Relaxed surfaces of Nb3C16Zr14O2 (P-3m1)

Miller indices refer to the conventional cell with roughly a = 3.3 Å, c = 46.6 Å. A slab's termination, or an adsorbate's site, needn't be the most stable one. Unless it was free, the lattice is the bulk crystal's, which may come from another functional.

A (0001) slab with F added as an adsorbate (64 C, 1 F, 12 Nb, 8 O and 56 Zr atoms), relaxed in r2SCAN with the first 72 atoms held:
141
Lattice="6.6097 0 0 -3.3049 5.7242 0 0 0 59.9211" pbc="T T F"
O 0 1.908 6.207
O 3.305 1.908 6.207
O -1.652 4.77 6.207
O 1.652 4.77 6.207
Zr 1.652 0.954 7.117
Zr 4.957 0.954 7.117
Zr 0 3.816 7.117
Zr 3.305 3.816 7.117
C 0 0 8.519
C 3.305 0 8.519
C -1.652 2.862 8.519
C 1.652 2.862 8.519
Zr 0 1.908 9.888
Zr 3.305 1.908 9.888
Zr -1.652 4.77 9.888
Zr 1.652 4.77 9.888
C 1.652 0.954 11.254
C 4.957 0.954 11.254
C 0 3.816 11.254
C 3.305 3.816 11.254
Zr 0 0 12.622
Zr 3.305 0 12.622
Zr -1.652 2.862 12.622
Zr 1.652 2.862 12.622
C 0 1.908 13.995
C 3.305 1.908 13.995
C -1.652 4.77 13.995
C 1.652 4.77 13.995
Zr 1.652 0.954 15.349
Zr 4.957 0.954 15.349
Zr 0 3.816 15.349
Zr 3.305 3.816 15.349
C 0 0 16.733
C 3.305 0 16.733
C -1.652 2.862 16.733
C 1.652 2.862 16.733
Zr 0 1.908 18.076
Zr 3.305 1.908 18.076
Zr -1.652 4.77 18.076
Zr 1.652 4.77 18.076
C 1.652 0.954 19.468
C 4.957 0.954 19.468
C 0 3.816 19.468
C 3.305 3.816 19.468
Nb 0 0 20.724
Nb 3.305 0 20.724
Nb -1.652 2.862 20.724
Nb 1.652 2.862 20.724
C 0 1.908 21.973
C 3.305 1.908 21.973
C -1.652 4.77 21.973
C 1.652 4.77 21.973
Zr 1.652 0.954 23.357
Zr 4.957 0.954 23.357
Zr 0 3.816 23.357
Zr 3.305 3.816 23.357
C 0 0 24.717
C 3.305 0 24.717
C -1.652 2.862 24.717
C 1.652 2.862 24.717
Zr 0 1.908 26.07
Zr 3.305 1.908 26.07
Zr -1.652 4.77 26.07
Zr 1.652 4.77 26.07
C 1.652 0.954 27.458
C 4.957 0.954 27.458
C 0 3.816 27.458
C 3.305 3.816 27.458
Nb 0 0 28.711
Nb 3.305 0 28.711
Nb -1.652 2.862 28.711
Nb 1.652 2.862 28.711
C 0 1.908 29.961
C 3.305 1.908 29.961
C -1.652 4.77 29.961
C 1.652 4.77 29.961
Zr 1.652 0.954 31.34
Zr 4.957 0.954 31.34
Zr 0 3.816 31.34
Zr 3.305 3.816 31.34
C 0 0 32.702
C 3.305 0 32.702
C -1.652 2.862 32.702
C 1.652 2.862 32.702
Zr 0 1.908 34.049
Zr 3.305 1.908 34.049
Zr -1.652 4.77 34.049
Zr 1.652 4.77 34.049
C 1.652 0.954 35.441
C 4.957 0.954 35.441
C 0 3.816 35.441
C 3.305 3.816 35.441
Nb 0 0 36.687
Nb 3.305 0 36.687
Nb -1.652 2.862 36.687
Nb 1.652 2.862 36.687
C 0 1.908 37.941
C 3.305 1.909 37.943
C -1.653 4.77 37.943
C 1.653 4.77 37.943
Zr 1.653 0.954 39.337
Zr 4.957 0.954 39.337
Zr 0 3.817 39.337
Zr 3.305 3.816 39.335
C 0 0.001 40.676
C 3.305 0 40.674
C -1.652 2.862 40.676
C 1.652 2.862 40.676
Zr 0 1.908 42.063
Zr 3.305 1.909 42.066
Zr -1.653 4.77 42.066
Zr 1.653 4.77 42.066
C 1.653 0.954 43.41
C 4.957 0.954 43.41
C 0 3.817 43.41
C 3.305 3.816 43.404
Zr 0 0.001 44.8
Zr 3.305 0 44.801
Zr -1.652 2.862 44.8
Zr 1.652 2.862 44.8
C 0 1.908 46.137
C 3.305 1.912 46.135
C -1.656 4.768 46.135
C 1.656 4.768 46.135
Zr 3.305 3.816 47.534
Zr 1.643 0.96 47.557
Zr 4.967 0.96 47.557
Zr 0 3.805 47.557
C 3.305 0 48.802
C 1.656 2.864 48.867
C 4.953 2.864 48.867
C 3.305 5.72 48.867
Zr 3.305 1.919 50.261
Zr -1.662 4.765 50.261
Zr 1.662 4.765 50.261
Zr 0 1.908 50.696
O 1.768 0.887 51.143
O 4.842 0.887 51.143
O 0 3.95 51.143
O 3.305 3.816 51.154
F 0 1.908 52.625

A (0001) slab (64 C, 12 Nb, 8 O and 56 Zr atoms), relaxed in r2SCAN with the first 72 atoms held:
140
Lattice="6.6097 0 0 -3.3049 5.7242 0 0 0 59.9211" pbc="T T F"
O 0 1.908 6.207
O 3.305 1.908 6.207
O -1.652 4.77 6.207
O 1.652 4.77 6.207
Zr 1.652 0.954 7.117
Zr 4.957 0.954 7.117
Zr 0 3.816 7.117
Zr 3.305 3.816 7.117
C 0 0 8.519
C 3.305 0 8.519
C -1.652 2.862 8.519
C 1.652 2.862 8.519
Zr 0 1.908 9.888
Zr 3.305 1.908 9.888
Zr -1.652 4.77 9.888
Zr 1.652 4.77 9.888
C 1.652 0.954 11.254
C 4.957 0.954 11.254
C 0 3.816 11.254
C 3.305 3.816 11.254
Zr 0 0 12.622
Zr 3.305 0 12.622
Zr -1.652 2.862 12.622
Zr 1.652 2.862 12.622
C 0 1.908 13.995
C 3.305 1.908 13.995
C -1.652 4.77 13.995
C 1.652 4.77 13.995
Zr 1.652 0.954 15.349
Zr 4.957 0.954 15.349
Zr 0 3.816 15.349
Zr 3.305 3.816 15.349
C 0 0 16.733
C 3.305 0 16.733
C -1.652 2.862 16.733
C 1.652 2.862 16.733
Zr 0 1.908 18.076
Zr 3.305 1.908 18.076
Zr -1.652 4.77 18.076
Zr 1.652 4.77 18.076
C 1.652 0.954 19.468
C 4.957 0.954 19.468
C 0 3.816 19.468
C 3.305 3.816 19.468
Nb 0 0 20.724
Nb 3.305 0 20.724
Nb -1.652 2.862 20.724
Nb 1.652 2.862 20.724
C 0 1.908 21.973
C 3.305 1.908 21.973
C -1.652 4.77 21.973
C 1.652 4.77 21.973
Zr 1.652 0.954 23.357
Zr 4.957 0.954 23.357
Zr 0 3.816 23.357
Zr 3.305 3.816 23.357
C 0 0 24.717
C 3.305 0 24.717
C -1.652 2.862 24.717
C 1.652 2.862 24.717
Zr 0 1.908 26.07
Zr 3.305 1.908 26.07
Zr -1.652 4.77 26.07
Zr 1.652 4.77 26.07
C 1.652 0.954 27.458
C 4.957 0.954 27.458
C 0 3.816 27.458
C 3.305 3.816 27.458
Nb 0 0 28.711
Nb 3.305 0 28.711
Nb -1.652 2.862 28.711
Nb 1.652 2.862 28.711
C 0 1.908 29.962
C 3.305 1.908 29.962
C -1.652 4.77 29.962
C 1.652 4.77 29.962
Zr 1.652 0.954 31.342
Zr 4.957 0.954 31.342
Zr 0 3.816 31.342
Zr 3.305 3.816 31.342
C 0 0 32.703
C 3.305 0 32.703
C -1.652 2.862 32.703
C 1.652 2.862 32.703
Zr 0 1.908 34.05
Zr 3.305 1.908 34.051
Zr -1.652 4.77 34.051
Zr 1.652 4.77 34.051
C 1.652 0.954 35.446
C 4.957 0.954 35.446
C 0 3.816 35.446
C 3.305 3.816 35.446
Nb 0 0 36.689
Nb 3.305 0 36.689
Nb -1.653 2.862 36.689
Nb 1.653 2.862 36.689
C 0 1.908 37.945
C 3.305 1.908 37.945
C -1.653 4.77 37.945
C 1.653 4.77 37.945
Zr 1.652 0.954 39.344
Zr 4.957 0.954 39.344
Zr 0 3.816 39.344
Zr 3.305 3.816 39.344
C 0 0 40.678
C 3.305 0 40.678
C -1.652 2.862 40.678
C 1.652 2.862 40.678
Zr 0 1.908 42.068
Zr 3.305 1.908 42.068
Zr -1.652 4.77 42.068
Zr 1.652 4.77 42.068
C 1.652 0.954 43.416
C 4.957 0.954 43.416
C 0 3.816 43.416
C 3.305 3.816 43.416
Zr 0 0 44.79
Zr 3.305 0 44.79
Zr -1.653 2.862 44.79
Zr 1.653 2.862 44.79
C 0 1.908 46.155
C 3.305 1.908 46.154
C -1.652 4.77 46.154
C 1.652 4.77 46.154
Zr 1.652 0.954 47.52
Zr 4.957 0.954 47.52
Zr 0 3.816 47.52
Zr 3.305 3.816 47.52
C 3.305 0 48.89
C -1.653 2.862 48.888
C 1.653 2.862 48.888
C -3.305 5.723 48.888
Zr 0 1.908 50.292
Zr 3.305 1.908 50.289
Zr -1.653 4.77 50.289
Zr 1.653 4.77 50.289
O 1.651 0.955 51.199
O 4.959 0.955 51.199
O 0 3.814 51.199
O 3.305 3.816 51.199
